Relaxed structures from a DFT study of an O vacancy in amorphous In-Zn oxide (In:Zn = 1:5)

They can include metastable forms and reference structures, such as a clean host or a free molecule. Learned potentials proposed many of the starting structures, and made any amorphous part.

A periodic cell (In12O77Zn60, charge +2), relaxed in r2SCAN:
149
Lattice="12.2209 0 0 0 12.2209 0 0 0 12.2209" pbc="T T T"
O 5.28 6.858 0.001
Zn 7.768 1.148 0.198
Zn 3.552 5.935 0.302
In 4.93 11.75 0.274
O 5.412 1.757 0.353
Zn 10.367 6.151 0.405
O 11.984 0.607 0.624
O 2.87 4.079 0.612
Zn 6.614 5.508 0.585
O 0.106 5.834 0.603
O 0.422 10.091 0.601
Zn 3.477 2.23 0.685
Zn 10.375 1.845 0.804
Zn 1.538 11.717 0.842
In 10.757 11.069 0.922
O 10.377 8.049 1.03
Zn 0.214 3.857 1.056
O 8.477 5.886 1.246
O 7.112 9.231 1.166
O 9.264 0.203 1.261
O 2.941 7.633 1.332
Zn 1.211 8.522 1.293
In 4.962 8.581 1.265
Zn 8.414 7.874 1.573
O 7.851 2.46 1.765
O 5.48 4.721 1.942
O 10.694 3.296 2.05
O 4.972 10.715 2.133
In 5.887 2.745 2.292
Zn 2.926 4.293 2.594
Zn 9.256 4.684 2.64
O 3.742 2.454 2.655
Zn 0.242 5.904 2.676
O 2.007 11.755 2.736
Zn 8.607 1.032 2.874
O 0.979 4.126 2.921
Zn 6.724 10.241 2.856
O 5.649 7.604 3.04
O 0.635 7.792 3.022
O 10.903 10.464 2.99
In 10.793 8.218 3.334
Zn 2.65 7.574 3.398
O 8.729 8.699 3.446
Zn 3.572 10.816 3.444
Zn 5.145 5.821 3.489
O 10.654 6.04 3.486
Zn 0.257 11.444 3.576
O 7.564 11.788 3.599
Zn 11.207 2.475 3.833
O 3.144 5.789 3.808
In 2.576 1.327 3.928
Zn 9.178 10.693 3.899
O 0.46 1.2 4.157
O 6.23 2.2 4.334
Zn 7.099 7.932 4.269
O 2.987 9.203 4.326
O 9.607 1.469 4.473
O 8.533 4.533 4.52
Zn 6.104 0.256 4.738
O 4.081 0.045 4.768
O 6.323 9.691 4.843
Zn 8.069 2.697 4.865
Zn 1.116 4.092 4.923
O 5.278 4.899 5.214
Zn 10.354 5.152 5.222
O 2.667 2.943 5.383
Zn 4.72 3.057 5.352
O 11.493 3.585 5.495
Zn 4.615 9.083 5.478
O 0.414 10.891 5.464
O 10.884 8.265 5.578
Zn 7.098 5.16 5.771
Zn 3.403 5.686 5.835
O 9.366 10.925 5.83
Zn 1.925 9.862 5.912
Zn 0.674 0.594 5.974
O 1.193 5.745 5.985
O 7.438 7.092 5.984
Zn 0.233 7.317 6.037
O 4.145 7.399 6.416
Zn 11.104 10.076 6.388
In 9.449 0.633 6.561
Zn 9.263 7.552 6.564
In 7.41 10.255 6.592
O 6.407 12.074 6.659
O 8.312 2.312 6.797
O 3.578 10.162 6.894
In 4.242 12.15 7.011
O 4.726 2.081 7.091
O 10.005 5.78 7.119
O 11.419 0.897 7.227
Zn 5.883 7.198 7.243
O 2.15 0.662 7.305
Zn 11.558 2.849 7.311
O 1.253 8.415 7.309
Zn 8.98 4.087 7.596
O 7.073 4.431 7.641
Zn 6.517 2.475 7.684
In 2.803 2.712 7.743
O 3.102 4.84 7.659
Zn 3.158 8.363 7.793
O 6.137 9.104 7.783
O 8.896 9.136 7.764
Zn 1.115 5.206 7.87
O 11.679 10.48 8.272
O 0.871 3.291 8.413
Zn 0.53 12.112 8.412
O 10.196 3.144 8.794
O 8.733 12.089 8.767
O 5.485 6.47 9.036
Zn 7.594 8.332 9.017
Zn 0.306 8.755 8.961
Zn 3.753 5.788 9.143
Zn 5.086 9.989 9.209
O 4.745 11.897 9.227
In 10.219 6.361 9.278
In 9.849 10.332 9.284
Zn 6.907 5.214 9.42
O 0.02 5.766 9.368
Zn 6.722 0.049 9.548
Zn 9.003 1.715 9.53
O 6.94 1.978 9.528
O 8.225 6.62 9.463
O 3.746 8.565 9.584
O 10.742 8.337 9.756
O 3.654 2.572 9.997
Zn 11.583 3.886 10.024
O 1.361 0.083 10.068
Zn 3.223 0.592 10.135
O 6.651 9.267 10.409
Zn 5.383 7.744 10.539
O 2.692 5.676 10.703
Zn 5.595 2.709 10.775
O 0.961 8.333 10.823
Zn 2.355 3.739 10.901
O 10.146 5.051 11.028
Zn 0.889 6.363 11.065
Zn 2.651 9.107 11.094
Zn 0.542 1.258 11.224
O 6.753 4.327 11.168
O 9.231 2.128 11.43
O 0.506 3.149 11.439
Zn 8.628 3.957 11.391
O 9.738 10.302 11.41
O 6.84 11.879 11.549
Zn 11.255 8.754 11.616
Zn 7.753 10.13 11.779
O 4.113 9.876 11.962
O 3.008 0.475 12.216

A periodic cell (In12O77Zn60, charge +2), relaxed in HSE06:
149
Lattice="12.2209 0 0 0 12.2209 0 0 0 12.2209" pbc="T T T"
O 5.276 6.86 0.004
Zn 7.769 1.136 0.202
Zn 3.54 5.948 0.292
In 4.922 11.741 0.28
O 5.41 1.751 0.36
Zn 10.364 6.156 0.403
O 11.977 0.604 0.622
O 2.884 4.079 0.612
Zn 6.608 5.5 0.581
O 0.102 5.841 0.6
O 0.41 10.095 0.6
Zn 3.489 2.224 0.692
Zn 10.36 1.838 0.812
Zn 1.531 11.724 0.848
In 10.761 11.07 0.924
O 10.384 8.05 1.03
Zn 0.207 3.868 1.054
O 8.48 5.882 1.245
O 7.113 9.222 1.169
O 9.272 0.19 1.261
O 2.934 7.653 1.321
Zn 1.182 8.513 1.294
In 4.968 8.576 1.262
Zn 8.426 7.875 1.578
O 7.833 2.424 1.772
O 10.692 3.297 2.047
O 5.506 4.707 1.954
O 4.968 10.713 2.127
In 5.886 2.738 2.294
Zn 2.917 4.282 2.596
O 3.745 2.448 2.661
Zn 9.259 4.702 2.654
Zn 0.231 5.909 2.674
O 2.003 11.763 2.738
Zn 8.594 1.002 2.874
O 0.974 4.135 2.92
Zn 6.709 10.228 2.86
O 5.648 7.613 3.039
O 0.627 7.795 3.029
O 10.902 10.462 2.987
In 10.794 8.218 3.341
Zn 2.654 7.583 3.381
O 8.738 8.686 3.45
Zn 3.567 10.825 3.437
Zn 5.139 5.823 3.48
O 10.653 6.05 3.495
Zn 0.257 11.445 3.587
O 7.563 11.763 3.605
Zn 11.208 2.469 3.834
O 3.146 5.795 3.794
In 2.582 1.327 3.927
Zn 9.178 10.67 3.912
O 0.478 1.205 4.16
O 6.235 2.197 4.328
Zn 7.1 7.933 4.278
O 2.989 9.21 4.323
O 9.605 1.459 4.463
O 8.536 4.528 4.529
Zn 6.103 0.256 4.739
O 4.074 0.051 4.768
Zn 8.076 2.692 4.865
Zn 1.113 4.089 4.923
O 6.331 9.684 4.857
O 5.276 4.903 5.212
Zn 10.356 5.145 5.228
Zn 4.725 3.058 5.35
O 2.669 2.938 5.376
O 11.491 3.577 5.498
Zn 4.61 9.092 5.481
O 0.412 10.894 5.471
O 10.883 8.267 5.578
Zn 7.094 5.16 5.777
Zn 3.408 5.694 5.829
O 9.359 10.933 5.841
Zn 1.931 9.87 5.905
Zn 0.678 0.594 5.974
O 1.185 5.747 5.98
O 7.435 7.086 5.989
Zn 0.244 7.333 6.046
O 4.139 7.407 6.419
Zn 11.102 10.076 6.396
In 9.466 0.637 6.538
Zn 9.258 7.552 6.575
In 7.406 10.264 6.599
O 6.394 12.065 6.655
O 8.325 2.293 6.795
O 3.58 10.181 6.891
In 4.244 12.158 7.011
O 4.724 2.081 7.091
O 10.009 5.781 7.122
O 11.417 0.893 7.218
Zn 5.873 7.211 7.245
O 2.159 0.666 7.302
Zn 11.561 2.841 7.32
O 1.25 8.432 7.316
Zn 8.984 4.082 7.596
O 7.082 4.412 7.638
Zn 6.526 2.461 7.686
In 2.805 2.713 7.723
O 3.103 4.832 7.653
Zn 3.157 8.388 7.786
O 6.143 9.111 7.78
O 8.896 9.153 7.764
Zn 1.118 5.193 7.859
O 11.67 10.488 8.287
O 0.886 3.285 8.394
Zn 0.533 12.115 8.414
O 10.197 3.14 8.798
O 8.733 12.078 8.784
O 5.484 6.469 9.037
Zn 7.6 8.34 9.012
Zn 0.302 8.769 8.972
Zn 3.765 5.758 9.143
Zn 5.087 9.986 9.209
O 4.745 11.894 9.223
In 10.225 6.369 9.274
In 9.847 10.337 9.284
Zn 6.914 5.225 9.406
O 0.014 5.766 9.354
O 8.237 6.621 9.416
Zn 9.002 1.705 9.529
O 6.939 1.971 9.532
Zn 6.718 0.048 9.567
O 3.749 8.565 9.578
O 10.736 8.337 9.752
O 3.655 2.578 10.004
Zn 11.577 3.901 10.023
O 1.357 0.106 10.067
Zn 3.222 0.604 10.135
O 6.657 9.262 10.404
Zn 5.385 7.744 10.538
O 2.69 5.679 10.698
Zn 5.6 2.71 10.783
O 0.96 8.338 10.834
Zn 2.354 3.743 10.906
O 10.139 5.071 11.014
Zn 0.886 6.367 11.048
Zn 2.666 9.094 11.091
Zn 0.526 1.265 11.226
O 6.764 4.332 11.157
O 9.226 2.126 11.432
O 0.502 3.156 11.434
Zn 8.638 3.956 11.389
O 9.743 10.308 11.407
Zn 11.246 8.772 11.61
O 6.823 11.871 11.565
Zn 7.745 10.127 11.782
O 4.128 9.867 11.967
O 3.017 0.464 12.219

A periodic cell (In12O77Zn60, charge +2), relaxed in r2SCAN:
149
Lattice="12.2209 0 0 0 12.2209 0 0 0 12.2209" pbc="T T T"
O 3.062 0.479 0.015
O 5.265 6.852 0.003
Zn 7.716 1.182 0.193
Zn 3.531 5.943 0.305
In 4.952 11.717 0.287
O 5.547 1.745 0.417
Zn 10.368 6.116 0.467
O 11.965 0.604 0.599
O 2.924 4.064 0.613
Zn 6.59 5.506 0.578
O 0.113 5.819 0.617
O 0.406 10.105 0.604
Zn 3.555 2.225 0.7
Zn 10.367 1.849 0.768
Zn 1.54 11.725 0.825
In 10.729 11.086 0.922
O 10.364 8.032 1.04
Zn 0.208 3.846 1.072
O 9.216 0.241 1.237
O 8.461 5.84 1.234
O 7.11 9.201 1.169
O 2.929 7.636 1.331
Zn 1.198 8.534 1.295
In 4.955 8.569 1.274
Zn 8.406 7.833 1.588
O 7.944 2.64 1.925
O 10.719 3.257 2.045
O 5.49 4.728 1.965
O 4.976 10.694 2.146
In 5.917 2.769 2.356
Zn 9.038 4.409 2.542
Zn 2.933 4.289 2.593
O 3.767 2.451 2.67
Zn 0.222 5.896 2.694
O 2.003 11.755 2.722
Zn 8.627 1.037 2.884
O 0.991 4.121 2.924
Zn 6.738 10.22 2.857
O 0.63 7.799 3.019
O 10.885 10.479 2.981
O 5.64 7.61 3.058
In 10.78 8.206 3.337
Zn 2.629 7.57 3.398
O 8.717 8.705 3.449
Zn 3.562 10.811 3.443
Zn 5.135 5.83 3.506
O 10.649 6.054 3.474
Zn 0.255 11.437 3.572
O 7.559 11.794 3.58
Zn 11.209 2.462 3.839
O 3.139 5.789 3.807
In 2.577 1.323 3.926
Zn 9.173 10.696 3.912
O 0.466 1.191 4.165
Zn 7.098 7.93 4.281
O 2.978 9.199 4.326
O 6.226 2.178 4.375
O 9.617 1.446 4.497
O 8.505 4.498 4.507
Zn 6.099 0.226 4.743
O 4.074 0.034 4.773
Zn 8.072 2.663 4.905
Zn 1.106 4.085 4.925
O 6.322 9.696 4.851
O 5.262 4.889 5.222
Zn 10.319 5.139 5.156
O 2.658 2.931 5.394
Zn 4.71 3.048 5.373
O 11.48 3.584 5.494
Zn 4.609 9.079 5.474
O 0.406 10.882 5.462
O 10.876 8.264 5.585
Zn 7.09 5.144 5.762
Zn 3.39 5.681 5.838
O 9.361 10.914 5.841
Zn 1.914 9.846 5.912
Zn 0.673 0.582 5.981
O 1.199 5.738 5.986
O 7.433 7.075 5.987
Zn 0.213 7.295 6.039
O 4.136 7.394 6.413
Zn 11.105 10.065 6.399
In 9.463 0.614 6.589
Zn 9.262 7.533 6.563
In 7.408 10.245 6.606
O 6.402 12.064 6.67
O 8.324 2.29 6.83
O 3.568 10.152 6.896
In 4.236 12.137 7.018
O 4.715 2.068 7.109
O 10.01 5.764 7.102
O 11.431 0.895 7.246
Zn 5.873 7.188 7.238
O 2.148 0.647 7.317
Zn 11.549 2.852 7.311
O 1.238 8.402 7.313
Zn 8.986 4.088 7.588
O 7.069 4.409 7.63
Zn 6.515 2.454 7.686
In 2.789 2.702 7.739
O 3.1 4.826 7.666
Zn 3.145 8.354 7.792
O 6.13 9.09 7.785
O 8.894 9.122 7.771
Zn 1.115 5.201 7.87
O 11.68 10.476 8.286
O 0.866 3.284 8.418
Zn 0.543 12.1 8.429
O 10.194 3.146 8.81
O 8.739 12.085 8.782
O 5.473 6.459 9.031
Zn 7.59 8.312 9.015
Zn 0.301 8.743 8.972
Zn 3.738 5.786 9.151
Zn 5.079 9.97 9.213
O 4.746 11.88 9.227
In 10.221 6.356 9.274
In 9.845 10.321 9.292
Zn 6.893 5.2 9.398
O 0.022 5.77 9.363
O 8.222 6.594 9.445
Zn 6.723 0.027 9.549
Zn 8.984 1.728 9.538
O 6.928 1.959 9.534
O 3.734 8.549 9.585
O 10.733 8.331 9.767
O 3.674 2.559 10.038
Zn 11.592 3.891 10.026
O 1.381 0.071 10.09
Zn 3.243 0.58 10.149
O 6.649 9.243 10.409
Zn 5.376 7.73 10.538
O 2.677 5.672 10.71
Zn 5.596 2.715 10.775
O 0.951 8.325 10.838
Zn 2.365 3.732 10.922
O 10.165 5.063 11.037
Zn 0.871 6.355 11.076
Zn 2.646 9.089 11.103
Zn 0.547 1.268 11.211
O 6.734 4.331 11.158
O 9.161 2.163 11.449
O 0.513 3.151 11.446
Zn 8.622 4.016 11.372
O 9.73 10.296 11.422
O 6.838 11.85 11.543
Zn 11.239 8.742 11.634
Zn 7.748 10.103 11.783
O 4.114 9.86 11.962

A periodic cell (In12O77Zn60, charge +2), relaxed in HSE06:
149
Lattice="12.2209 0 0 0 12.2209 0 0 0 12.2209" pbc="T T T"
O 3.077 0.468 0.02
O 5.262 6.855 0.004
Zn 7.712 1.178 0.204
Zn 3.522 5.955 0.296
In 4.946 11.7 0.295
O 5.558 1.742 0.436
Zn 10.363 6.117 0.472
O 11.96 0.599 0.592
O 2.944 4.065 0.616
Zn 6.582 5.499 0.572
O 0.107 5.823 0.614
O 0.397 10.109 0.601
Zn 3.575 2.221 0.704
Zn 10.357 1.838 0.773
Zn 1.537 11.729 0.83
In 10.733 11.087 0.921
O 10.367 8.032 1.039
Zn 0.195 3.856 1.072
O 9.222 0.23 1.237
O 8.463 5.824 1.233
O 7.112 9.188 1.167
O 2.925 7.651 1.321
Zn 1.175 8.53 1.297
In 4.961 8.56 1.274
Zn 8.418 7.828 1.593
O 7.935 2.618 1.941
O 10.713 3.25 2.043
O 5.519 4.714 1.978
O 4.976 10.688 2.142
In 5.915 2.763 2.363
Zn 9.005 4.378 2.537
Zn 2.921 4.279 2.595
O 3.767 2.445 2.676
Zn 0.213 5.906 2.691
O 2.001 11.761 2.723
Zn 8.62 1.011 2.886
O 0.984 4.131 2.922
Zn 6.729 10.203 2.858
O 0.626 7.811 3.024
O 10.884 10.481 2.974
O 5.649 7.614 3.053
In 10.782 8.208 3.345
Zn 2.631 7.578 3.384
Zn 3.56 10.817 3.435
Zn 5.128 5.831 3.495
O 10.66 6.079 3.495
O 8.724 8.698 3.45
Zn 0.256 11.435 3.579
O 7.558 11.771 3.58
Zn 11.209 2.453 3.843
O 3.141 5.794 3.794
In 2.582 1.321 3.923
Zn 9.174 10.677 3.925
O 0.483 1.194 4.164
Zn 7.103 7.929 4.29
O 2.986 9.204 4.325
O 6.23 2.17 4.37
O 9.615 1.433 4.493
O 8.504 4.487 4.509
Zn 6.097 0.22 4.74
O 4.065 0.039 4.771
Zn 8.078 2.653 4.91
Zn 1.097 4.087 4.922
O 6.332 9.687 4.863
O 5.261 4.89 5.218
Zn 10.315 5.133 5.151
O 2.657 2.929 5.383
Zn 4.716 3.047 5.369
O 11.475 3.578 5.495
Zn 4.607 9.087 5.481
O 0.406 10.882 5.465
O 10.875 8.27 5.59
Zn 7.087 5.141 5.764
Zn 3.393 5.689 5.831
Zn 1.922 9.853 5.905
O 9.354 10.923 5.853
Zn 0.669 0.577 5.978
O 1.194 5.741 5.984
O 7.431 7.068 5.992
Zn 0.22 7.309 6.047
O 4.131 7.4 6.417
Zn 11.105 10.066 6.406
In 9.473 0.615 6.58
Zn 9.257 7.535 6.575
In 7.404 10.251 6.609
O 6.389 12.052 6.663
O 8.333 2.274 6.831
O 3.572 10.169 6.894
In 4.238 12.145 7.015
O 4.711 2.069 7.109
O 10.012 5.766 7.107
O 11.428 0.891 7.237
Zn 5.864 7.197 7.24
O 2.154 0.652 7.307
Zn 11.548 2.845 7.317
O 1.235 8.418 7.318
Zn 8.99 4.086 7.59
O 7.077 4.394 7.628
Zn 6.519 2.447 7.693
In 2.782 2.704 7.697
O 3.1 4.818 7.662
Zn 3.144 8.374 7.785
O 6.138 9.094 7.78
O 8.892 9.143 7.773
Zn 1.117 5.19 7.863
O 11.674 10.486 8.298
O 0.878 3.278 8.395
Zn 0.548 12.107 8.43
O 10.194 3.142 8.813
O 8.745 12.079 8.794
O 5.471 6.461 9.035
Zn 7.595 8.322 9.013
Zn 0.298 8.757 8.981
Zn 3.754 5.748 9.153
Zn 5.078 9.97 9.202
O 4.747 11.879 9.221
In 10.224 6.366 9.273
In 9.847 10.328 9.292
Zn 6.9 5.215 9.385
O 0.015 5.768 9.352
O 8.234 6.6 9.409
Zn 8.981 1.721 9.541
O 6.927 1.954 9.539
Zn 6.716 0.03 9.571
O 3.737 8.555 9.578
O 10.729 8.334 9.761
Zn 11.584 3.906 10.027
O 1.384 0.102 10.084
Zn 3.249 0.6 10.149
O 3.687 2.569 10.068
O 6.651 9.246 10.401
Zn 5.374 7.737 10.538
O 2.675 5.674 10.705
Zn 5.605 2.722 10.785
O 0.949 8.329 10.848
Zn 2.367 3.737 10.933
O 10.159 5.083 11.025
O 6.747 4.338 11.146
Zn 0.869 6.358 11.062
Zn 2.66 9.074 11.098
Zn 0.534 1.276 11.213
O 0.508 3.159 11.441
Zn 8.632 4.017 11.375
O 9.734 10.303 11.417
O 9.153 2.163 11.454
Zn 11.228 8.757 11.628
O 6.82 11.846 11.561
Zn 7.74 10.101 11.785
O 4.122 9.847 11.975

A periodic cell (In12O77Zn60, charge +2), relaxed in r2SCAN:
149
Lattice="12.2209 0 0 0 12.2209 0 0 0 12.2209" pbc="T T T"
Zn 7.795 1.26 0.271
In 4.94 11.723 0.33
O 5.423 1.838 0.389
Zn 3.538 5.878 0.383
Zn 10.394 6.142 0.411
Zn 6.593 5.508 0.507
O 2.729 4.046 0.646
O 0.139 5.849 0.588
O 12.098 0.689 0.67
Zn 3.498 2.252 0.689
O 0.563 10.134 0.676
Zn 10.446 1.903 0.785
Zn 1.613 11.771 0.896
Zn 0.326 3.876 1.046
O 10.371 8.022 1.041
O 7.141 9.208 1.024
In 10.898 11.158 0.986
O 8.451 5.835 1.188
In 4.981 8.551 1.218
O 9.355 0.285 1.274
Zn 1.21 8.481 1.302
O 2.969 7.618 1.353
Zn 8.386 7.822 1.536
O 5.376 4.762 1.837
O 7.905 2.601 1.857
O 10.749 3.329 2.044
O 4.958 10.595 2.14
In 5.891 2.811 2.3
Zn 2.917 4.289 2.647
Zn 9.164 4.556 2.575
O 3.75 2.474 2.667
Zn 0.172 5.885 2.688
Zn 6.776 10.157 2.8
O 2.056 11.753 2.787
Zn 8.629 1.044 2.877
O 5.788 7.575 2.939
O 0.98 4.149 2.965
O 0.618 7.769 3.03
O 10.931 10.468 3.012
In 10.755 8.222 3.302
Zn 5.173 5.846 3.446
Zn 2.607 7.591 3.427
O 8.679 8.745 3.385
O 10.588 6.049 3.458
Zn 3.595 10.778 3.488
O 7.548 11.764 3.499
Zn 0.301 11.414 3.625
Zn 11.225 2.479 3.828
O 3.186 5.824 3.792
In 2.594 1.328 3.929
Zn 9.192 10.729 3.897
O 0.476 1.196 4.153
O 6.231 2.168 4.308
Zn 7.121 7.924 4.294
O 2.971 9.195 4.403
O 9.625 1.473 4.474
O 8.491 4.521 4.498
Zn 6.144 0.21 4.7
O 4.108 0.038 4.762
Zn 8.065 2.676 4.862
O 6.319 9.663 4.888
Zn 1.1 4.09 4.953
O 5.297 4.869 5.145
Zn 10.291 5.146 5.182
O 2.674 2.943 5.381
Zn 4.755 3.03 5.356
O 11.47 3.615 5.497
O 10.851 8.27 5.528
Zn 4.61 9.078 5.52
O 0.418 10.874 5.511
Zn 7.083 5.111 5.809
Zn 3.438 5.639 5.782
O 9.352 10.957 5.806
Zn 0.725 0.589 5.968
O 1.199 5.772 5.97
O 7.398 7.047 5.989
Zn 0.178 7.306 5.975
Zn 1.921 9.862 6.013
O 4.154 7.361 6.405
Zn 11.048 10.069 6.408
Zn 9.237 7.541 6.536
In 9.519 0.656 6.594
In 7.416 10.239 6.639
O 6.407 12.051 6.629
O 8.308 2.324 6.776
O 3.615 10.155 6.974
In 4.268 12.21 6.972
O 4.753 2.109 7.103
O 9.951 5.78 7.131
O 11.51 0.955 7.197
O 2.191 0.647 7.3
Zn 11.554 2.893 7.322
Zn 5.891 7.197 7.266
O 1.169 8.39 7.309
Zn 8.957 4.067 7.597
O 3.09 4.803 7.582
In 2.781 2.688 7.712
O 7.044 4.402 7.698
Zn 3.006 8.079 7.741
O 8.89 9.088 7.676
Zn 6.569 2.359 7.75
Zn 1.092 5.232 7.848
O 6.104 9.072 7.916
O 11.628 10.476 8.283
O 0.882 3.329 8.414
Zn 0.457 12.113 8.432
O 9.067 0.033 8.621
O 10.194 3.181 8.801
Zn 4.65 10.01 8.8
O 5.388 6.447 9.023
Zn 0.226 8.782 8.977
Zn 7.556 8.457 9.121
Zn 3.785 5.479 9.151
O 4.716 11.876 9.227
O 0.005 5.826 9.342
In 10.152 6.416 9.263
In 9.742 10.366 9.309
Zn 6.903 5.289 9.422
O 3.516 8.585 9.515
O 6.93 1.737 9.57
Zn 9.028 1.705 9.57
O 8.143 6.749 9.583
Zn 6.757 11.99 9.719
O 10.674 8.361 9.771
O 3.656 2.601 9.987
Zn 11.568 3.947 10.009
O 7.646 10.193 9.961
O 1.374 0.085 10.051
Zn 3.239 0.599 10.115
Zn 4.878 7.631 10.463
O 2.731 5.665 10.722
Zn 5.641 2.633 10.756
Zn 2.318 3.718 10.899
O 0.911 8.374 10.857
O 10.139 5.113 10.993
Zn 0.906 6.391 11.031
O 6.75 4.3 11.112
Zn 2.554 9.251 11.137
Zn 0.55 1.262 11.197
O 0.471 3.155 11.402
Zn 8.637 4.02 11.382
O 9.233 2.194 11.457
O 9.982 10.4 11.5
Zn 11.218 8.783 11.63
O 4.211 9.823 11.832
O 6.86 11.932 11.82
Zn 7.992 10.3 11.894
O 5.259 6.868 12.128
O 3.073 0.469 12.216

A periodic cell (In12O77Zn60, charge +2), relaxed in HSE06:
149
Lattice="12.2209 0 0 0 12.2209 0 0 0 12.2209" pbc="T T T"
Zn 7.79 1.234 0.27
In 4.92 11.716 0.331
O 5.415 1.833 0.388
Zn 3.518 5.895 0.376
Zn 10.395 6.152 0.4
Zn 6.589 5.497 0.515
O 2.75 4.057 0.646
O 0.137 5.856 0.584
O 12.082 0.688 0.675
Zn 3.509 2.256 0.692
O 0.559 10.143 0.67
Zn 10.413 1.892 0.812
Zn 1.603 11.786 0.904
Zn 0.306 3.885 1.048
O 10.386 8.026 1.042
O 7.142 9.203 1.02
In 10.901 11.153 0.983
O 8.461 5.84 1.194
In 4.984 8.551 1.209
O 9.354 0.253 1.277
O 2.961 7.639 1.345
Zn 1.19 8.486 1.309
Zn 8.402 7.833 1.534
O 7.876 2.526 1.844
O 5.412 4.739 1.862
O 10.739 3.333 2.05
O 4.953 10.595 2.131
In 5.893 2.791 2.299
Zn 2.916 4.276 2.649
Zn 9.215 4.633 2.615
O 3.753 2.464 2.67
Zn 0.18 5.899 2.681
Zn 6.76 10.148 2.795
O 2.055 11.757 2.789
Zn 8.612 1.009 2.878
O 5.776 7.589 2.94
O 0.98 4.161 2.957
O 0.616 7.779 3.039
O 10.934 10.463 3.005
In 10.76 8.225 3.308
Zn 5.173 5.845 3.439
Zn 2.62 7.598 3.411
O 8.691 8.727 3.388
O 10.601 6.058 3.475
Zn 3.594 10.784 3.483
O 7.545 11.734 3.512
Zn 0.302 11.411 3.632
Zn 11.218 2.464 3.838
O 3.19 5.826 3.782
In 2.6 1.324 3.925
Zn 9.192 10.706 3.908
O 0.494 1.198 4.151
O 6.241 2.164 4.304
Zn 7.117 7.926 4.296
O 2.977 9.199 4.402
O 9.619 1.456 4.467
O 8.506 4.523 4.515
Zn 6.147 0.21 4.708
O 4.103 0.043 4.764
Zn 8.08 2.675 4.856
Zn 1.095 4.09 4.944
O 6.323 9.653 4.903
O 5.299 4.873 5.148
Zn 10.305 5.141 5.206
Zn 4.765 3.03 5.349
O 2.676 2.938 5.363
O 11.472 3.604 5.5
O 10.85 8.27 5.525
Zn 4.605 9.083 5.53
O 0.42 10.871 5.514
Zn 7.083 5.115 5.815
Zn 3.447 5.646 5.776
O 9.345 10.965 5.812
Zn 0.723 0.581 5.963
O 1.183 5.771 5.963
O 7.394 7.047 5.993
Zn 0.19 7.324 5.983
Zn 1.928 9.864 6.009
O 4.152 7.366 6.413
Zn 11.041 10.072 6.41
Zn 9.23 7.545 6.543
In 9.52 0.653 6.593
In 7.41 10.238 6.64
O 6.393 12.033 6.635
O 8.315 2.313 6.771
O 3.617 10.168 6.976
In 4.266 12.216 6.969
O 4.749 2.108 7.1
O 9.953 5.787 7.142
O 11.507 0.949 7.181
O 2.2 0.652 7.283
Zn 11.558 2.88 7.331
Zn 5.884 7.204 7.277
O 1.174 8.399 7.314
Zn 8.963 4.058 7.598
O 3.083 4.792 7.567
In 2.773 2.687 7.666
O 7.057 4.393 7.7
Zn 3.008 8.087 7.748
O 8.892 9.109 7.664
Zn 6.573 2.359 7.751
Zn 1.092 5.22 7.839
O 6.11 9.071 7.924
O 11.623 10.478 8.291
O 0.896 3.322 8.395
Zn 0.443 12.12 8.432
O 9.107 0.039 8.615
O 10.198 3.179 8.803
Zn 4.648 10.015 8.792
O 5.378 6.414 9.021
Zn 0.22 8.789 8.98
Zn 3.815 5.382 9.15
Zn 7.577 8.478 9.115
O 4.699 11.882 9.224
O 12.219 5.824 9.332
In 10.154 6.422 9.264
In 9.742 10.379 9.308
Zn 6.921 5.298 9.42
O 3.525 8.59 9.518
O 6.932 1.733 9.571
Zn 9.029 1.7 9.572
O 8.153 6.76 9.552
Zn 6.724 11.994 9.731
O 10.666 8.361 9.763
O 1.362 0.133 10.039
O 3.666 2.635 9.992
Zn 11.561 3.96 10.011
O 7.661 10.213 9.954
Zn 3.23 0.635 10.108
Zn 4.843 7.576 10.456
O 2.74 5.674 10.705
Zn 5.654 2.639 10.768
Zn 2.312 3.729 10.909
O 0.909 8.376 10.861
O 10.129 5.127 10.983
Zn 0.911 6.395 11.013
O 6.767 4.307 11.113
Zn 2.56 9.248 11.132
Zn 0.523 1.272 11.208
O 0.469 3.168 11.402
Zn 8.65 4.008 11.403
O 9.23 2.182 11.461
O 9.986 10.405 11.497
Zn 11.215 8.798 11.618
O 4.205 9.824 11.848
O 6.828 11.922 11.82
Zn 7.986 10.307 11.888
O 5.249 6.864 12.139
O 3.071 0.469 12.214
